Relaxed structures: amorphous Fe69P24Co7

A learned potential made each cell by melting and quenching, and DFT then relaxed it at 0 K.

A cell of the glass, with its volume free (Co7Fe67P23), relaxed in r2SCAN:
97
Lattice="10.4259 0 0 0 10.4259 0 0 0 10.4259" pbc="T T T"
P 7.509 8.218 0.033
Fe 4.613 1.056 0.2
Fe 1.337 7.148 0.163
Fe 2.166 0.96 0.319
P 3.485 9.455 0.35
Fe 6.543 2.71 0.585
Co 3.999 5.804 0.565
P 0.006 0.348 0.708
Fe 8.649 1.536 0.726
Co 0.341 2.802 1.276
Fe 9.623 8.45 1.425
Fe 7.15 10.031 1.449
Fe 6.347 4.984 1.498
Fe 7.986 6.653 1.65
Fe 5.704 7.839 1.602
Fe 1.477 9.384 1.699
P 8.646 3.439 1.827
Fe 9.99 5.404 1.807
Fe 4.347 3.587 1.854
Fe 2.038 5.093 1.867
Fe 3.245 7.693 1.928
P 2.378 2.653 2.058
P 5.388 1.662 2.315
Fe 3.79 10.243 2.484
Co 9.424 0.261 2.742
P 4.497 5.804 2.792
Fe 0.887 7.165 2.754
Co 7.433 1.907 2.951
Fe 1.328 1.041 3.11
Fe 7.653 8.556 3.495
Co 8.173 4.556 3.594
Fe 5.88 10.3 3.568
Fe 10.212 3.084 3.675
Fe 6.59 6.243 3.659
P 10.287 8.908 3.761
Fe 5.814 3.73 3.891
Fe 3.077 4.161 3.902
Fe 3.792 1.796 4.015
Fe 9.16 6.701 4.035
P 0.938 5.173 4.121
Fe 2.815 6.519 4.091
Fe 4.926 8.045 4.064
Fe 2.262 8.93 4.061
P 7.983 0.404 4.496
Fe 8.323 2.571 5.101
P 2.197 0.667 5.2
Fe 10.257 0.678 5.158
Fe 5.924 1.585 5.445
Fe 4.828 5.75 5.399
Co 4.079 9.917 5.391
Fe 1.534 2.924 5.453
Fe 0.852 7.119 5.531
P 4.211 3.498 5.677
Fe 7.101 7.175 5.746
Fe 9.136 9.003 5.746
Fe 6.63 9.421 5.68
Fe 7.302 4.75 5.811
Fe 10.061 4.565 5.93
P 3.209 7.77 5.901
Fe 2.425 5.278 6.335
P 9.232 6.815 6.362
Fe 1.35 9.313 6.465
Fe 3.71 1.638 6.702
Fe 9.794 2.266 6.945
P 7.224 2.74 7.025
P 5.284 10.33 7.194
Fe 5.018 8.025 7.263
Fe 7.645 0.405 7.436
Fe 1.474 1.041 7.49
P 6.043 6.045 7.453
P 9.901 10.351 7.557
Fe 1.589 3.571 7.913
Fe 4.089 4.037 7.938
Fe 0.515 5.926 7.918
Fe 8.319 5.774 7.988
Fe 2.222 7.665 7.953
Co 10.115 8.107 7.979
Fe 7.58 8.222 7.977
P 9.714 4.029 8.332
Fe 5.578 1.783 8.377
Fe 3.366 10.036 8.471
Fe 6.502 4.171 8.579
P 3.164 1.965 8.841
Fe 8.23 2.328 8.945
P 2.597 5.605 8.991
Fe 0.273 2.07 9.447
Fe 5.781 9.36 9.382
Fe 1.039 9.53 9.368
Fe 3.983 7.638 9.585
Fe 8.776 9.904 9.582
Fe 6.356 6.355 9.802
P 6.887 0.801 9.916
Fe 9.351 6.9 9.924
P 5.005 4.059 10.135
Fe 0.608 4.792 10.102
Fe 2.71 3.564 10.349
Fe 8.471 4.484 10.259

A cell of the glass, with its volume free (Co7Fe71P25), relaxed in r2SCAN:
103
Lattice="10.6396 0 0 0 10.6396 0 0 0 10.6396" pbc="T T T"
Fe 9.428 4.62 0.06
Fe 7.833 8.454 0.09
Fe 10.143 7.339 0.182
P 1.667 0.872 0.283
P 5.95 0.982 0.275
Fe 9.99 0.95 0.511
Fe 6.895 4.643 0.454
Fe 7.799 2.28 0.685
Fe 2.789 3.739 0.673
P 8.035 6.439 0.995
P 9.669 9.442 1.172
Fe 3.125 9.897 1.213
Fe 7.561 10.455 1.347
Co 5.203 2.731 1.427
P 0.669 4.199 1.418
Fe 2.01 6.22 1.706
Fe 4.092 7.628 1.731
Fe 4.759 5.303 1.879
Fe 3.05 1.57 2.066
Fe 6.316 8.327 2.116
Fe 10.017 5.937 2.161
Fe 5.123 0.014 2.345
Fe 9.18 3.384 2.305
Fe 0.97 10.459 2.44
Fe 0.815 2.236 2.494
P 6.793 3.727 2.489
Co 0.314 8.158 2.546
Fe 8.591 8.018 2.586
Fe 9.254 0.851 2.875
P 2.404 8.535 2.891
Fe 7.453 5.762 3.012
Fe 3.069 3.904 3.088
Fe 6.966 1.622 3.212
P 5.405 6.699 3.567
P 7.389 9.996 3.573
Fe 0.884 4.663 3.716
Co 4.496 1.957 3.762
Fe 3.171 6.265 3.925
Fe 2.954 0.15 4.205
P 9.287 4.983 4.16
Fe 4.239 8.64 4.237
Fe 5.223 4.307 4.258
Co 9.482 9.441 4.309
Co 9.779 2.687 4.521
Co 10.079 6.912 4.548
Fe 6.934 8.063 4.646
P 0.194 0.618 4.693
Fe 7.556 3.743 4.739
Fe 1.691 2.519 4.856
Fe 1.355 8.945 4.948
Co 5.728 10.567 4.979
Fe 8.256 0.968 5.389
P 6.141 2.09 5.362
P 1.358 6.233 5.362
Fe 2.993 4.479 5.728
Fe 4.99 6.425 5.843
Fe 3.865 1.929 5.973
Fe 0.153 4.302 6.003
P 8.943 8.028 6.034
P 6.84 5.235 6.221
P 5.397 8.675 6.259
Fe 2.912 7.553 6.407
Fe 1.683 0.606 6.526
Fe 10.171 9.938 6.596
Fe 3.635 9.954 6.579
Fe 7.533 9.63 6.729
Fe 10.26 1.981 6.783
Fe 5.325 3.717 6.766
Fe 8.983 5.787 6.826
Fe 0.288 7.465 6.863
Fe 7.866 2.96 7.038
Fe 7.031 7.248 7.141
Fe 6.114 0.962 7.427
Fe 1.746 2.86 7.445
P 1.523 9.191 7.469
P 8.715 0.565 7.697
P 3.809 5.721 7.675
Fe 1.597 5.301 7.78
P 3.654 1.317 8.086
Fe 10.054 4.154 8.349
Fe 4.658 7.773 8.355
Fe 5.867 5.335 8.574
Fe 3.536 3.641 8.745
P 10.326 6.449 8.719
Fe 0.364 0.492 8.825
P 6.777 8.633 8.841
Fe 9.581 8.848 8.833
P 7.808 4.037 9.145
Fe 1.656 7.61 9.075
Fe 2.819 10.101 9.091
Fe 9.021 2.129 9.213
Fe 5.982 2.65 9.29
Fe 8.09 6.374 9.295
Fe 7.444 0.085 9.451
Fe 0.917 2.853 9.774
Fe 3.436 5.987 10.006
Fe 1.092 5.352 10.174
Fe 3.802 1.483 10.325
P 3.425 8.2 10.299
P 4.819 4.289 10.477
Fe 5.751 6.917 10.523
Fe 5.294 9.526 10.472
Fe 0.915 9.348 10.619

A cell of the glass, with its volume free (Co7Fe67P23), relaxed in r2SCAN:
97
Lattice="10.4384 0 0 0 10.4384 0 0 0 10.4384" pbc="T T T"
Fe 7.254 1.982 0.004
Fe 0.73 3.216 0.072
Fe 5.907 3.98 0.528
Fe 6.377 10.204 0.478
Fe 0.218 7.781 0.568
Fe 3.863 0.087 0.66
Co 1.414 0.599 0.704
P 8.329 3.87 0.664
Fe 2.845 6.811 0.761
Fe 3.155 2.563 0.936
Fe 9.476 1.34 1.025
P 6.892 7.97 1.097
P 3.836 4.815 1.175
Fe 9.817 5.594 1.166
P 2.112 9.003 1.261
Fe 8.713 9.375 1.576
Fe 5.329 1.822 1.674
Fe 5.397 6.457 1.655
Fe 1.567 4.789 1.795
P 1.154 2.161 2.158
Fe 9.832 3.516 2.524
Fe 7.561 5.337 2.459
Fe 7.458 2.818 2.634
P 5.106 10.165 2.597
Fe 1.291 7.259 2.683
Fe 3.755 8.406 2.704
Fe 7.229 0.399 2.809
Fe 5.188 4.023 2.818
Fe 0.422 9.767 2.788
Fe 3.056 0.722 2.932
P 9.348 7.743 2.995
Fe 3.455 5.881 3.248
Fe 9.376 1.24 3.395
Fe 3.002 3.258 3.366
Fe 6.433 8.209 3.464
Co 10.063 5.765 3.606
P 5.676 5.998 3.943
Fe 5.452 1.805 4.205
Fe 1.15 1.72 4.287
P 8.629 4.259 4.32
P 2.559 7.735 4.498
Fe 8.607 9.344 4.546
Co 6.549 4.078 4.697
Fe 7.697 6.497 4.939
Fe 0.274 7.948 4.942
Fe 4.396 9.484 4.937
Fe 2.029 9.895 4.901
Fe 1.786 5.57 5.006
P 6.648 10.248 5.036
P 10.341 0.084 5.131
Co 3.459 1.521 5.292
Fe 7.706 1.817 5.344
Fe 0.013 3.574 5.281
Fe 4.267 4.26 5.317
Fe 4.374 6.984 5.465
P 2.166 3.314 5.649
Fe 9.784 5.809 6.033
Fe 6.687 8.389 6.335
P 8.883 7.972 6.364
Fe 8.046 4.147 6.603
Fe 1.023 1.369 6.737
Co 5.876 2.852 6.679
Fe 5.946 5.631 6.716
Fe 5.37 0.542 6.793
Fe 2.239 8.013 6.753
P 9.54 2.572 7.077
Fe 3.018 10.374 7.092
P 1.111 6.026 7.271
Fe 8.99 10.219 7.305
Co 3.379 2.661 7.382
Fe 3.284 5.569 7.352
Fe 4.483 8.3 7.624
Fe 8.125 6.311 7.737
Fe 1.14 3.684 7.938
P 0.967 9.882 7.925
Fe 7.598 1.734 7.96
Fe 10.402 7.853 7.954
P 4.819 4.126 8.141
P 6.415 7.419 8.48
Fe 6.55 9.764 8.485
Fe 6.944 4.067 8.779
P 4.361 10.252 8.95
Fe 10.238 1.564 8.988
Fe 9.35 4.094 8.983
P 3.058 7.03 8.98
Fe 2.372 1.464 9.146
Fe 5.06 1.978 9.285
Fe 4.98 5.991 9.448
Fe 2.387 9.085 9.446
P 9.504 6.443 9.474
Fe 3.005 4.14 9.576
Fe 1.159 5.69 9.555
P 8.337 0.19 9.652
Fe 8.218 8.315 9.669
Co 10.32 9.779 9.855
Fe 7.392 6.009 10.362
Fe 4.778 8.267 10.372

A cell of the glass, with its volume free (Co7Fe71P25), relaxed in r2SCAN:
103
Lattice="10.6558 0 0 0 10.6558 0 0 0 10.6558" pbc="T T T"
P 7.327 4.506 0.194
Co 0.768 8.705 0.204
P 8.142 1.148 0.289
Fe 4.256 2.26 0.304
Fe 2.841 4.172 0.273
Fe 7.44 9.44 0.322
P 1.363 2.319 0.738
Fe 9.202 7.614 0.679
Fe 9.508 5.008 0.849
Fe 6.583 2.602 1.015
Fe 5.115 5.015 0.995
Fe 9.644 10.099 0.997
Fe 2.688 6.445 1.163
Fe 3.111 8.813 1.28
P 3.619 0.288 1.397
Fe 9.842 2.243 1.394
P 0.458 6.624 1.484
Fe 6.989 6.811 1.598
Fe 1.261 0.102 1.919
Fe 5.523 9.384 1.904
P 4.657 7.204 1.969
Fe 1.154 4.359 2.105
Fe 7.649 0.525 2.448
Fe 2.848 2.155 2.398
Fe 7.471 4.417 2.456
Fe 5.296 1.077 2.563
Fe 7.938 8.799 2.667
Fe 4.732 3.561 2.824
P 9.661 4.003 2.845
P 9.906 0.634 3.007
Fe 9.313 6.312 3.021
Fe 10.385 8.645 2.954
P 6.773 2.517 3.292
P 2.03 8.673 3.311
Fe 3.892 5.755 3.552
Fe 1.567 6.436 3.745
Fe 5.72 7.691 3.812
Fe 3.629 10.183 3.823
P 7.236 5.936 3.986
Fe 8.841 2.365 4.06
P 2.107 1.466 4.33
Fe 2.397 3.771 4.272
Fe 6.189 9.928 4.322
Fe 0.641 10.372 4.482
Fe 4.399 1.794 4.728
Fe 0.094 4.641 4.705
P 10.326 7.075 4.791
Fe 8.822 10.444 4.795
Fe 7.929 7.995 4.916
Fe 6.791 3.902 5.112
Fe 6.914 1.265 5.321
P 4.557 4.121 5.254
Fe 3.876 8.237 5.397
Fe 0.208 2.083 5.498
Fe 1.502 8.481 5.63
Co 5.781 6.204 5.703
P 8.945 3.701 5.825
Fe 2.994 5.63 5.881
Fe 8.722 5.915 5.904
Fe 2.554 0.085 6.037
P 6.03 8.438 6.227
Fe 9.757 8.505 6.385
Fe 4.992 10.552 6.368
P 1.308 4.009 6.533
Fe 0.726 6.236 6.596
Fe 2.992 2.413 6.737
Co 7.765 9.874 6.784
Fe 5.521 2.576 6.883
Fe 10.265 0.03 7.09
Fe 8.446 2.017 7.126
P 2.5 7.305 7.344
Fe 7.433 4.464 7.529
Fe 4.932 4.789 7.497
Fe 7.46 7.212 7.552
P 6.53 0.815 7.841
Fe 10.029 4.512 7.812
Fe 4.748 7.174 7.847
Fe 3.309 9.361 7.767
Fe 0.176 2.281 7.946
P 9.779 6.882 7.899
P 1.761 0.509 8.089
Fe 0.891 8.873 8.327
Fe 2.384 4.909 8.401
Co 4.358 0.864 8.615
Fe 6.196 9.327 8.626
P 4.09 3.116 8.821
Fe 8.484 0.432 8.934
Fe 9.253 8.812 9.077
Fe 6.356 2.819 9.219
Co 2.2 2.237 9.35
Co 6.246 5.633 9.356
Fe 8.694 5.803 9.478
Fe 8.847 3.003 9.604
Fe 2.672 7.625 9.625
Fe 0.523 6.391 9.716
P 4.087 5.796 9.758
P 7.249 7.562 9.818
P 4.311 9.403 9.78
Fe 0.086 0.73 9.947
Co 0.352 3.88 10.027
Fe 2.41 10.441 10.132
Fe 5.823 0.462 10.641
Fe 5.178 7.631 10.556
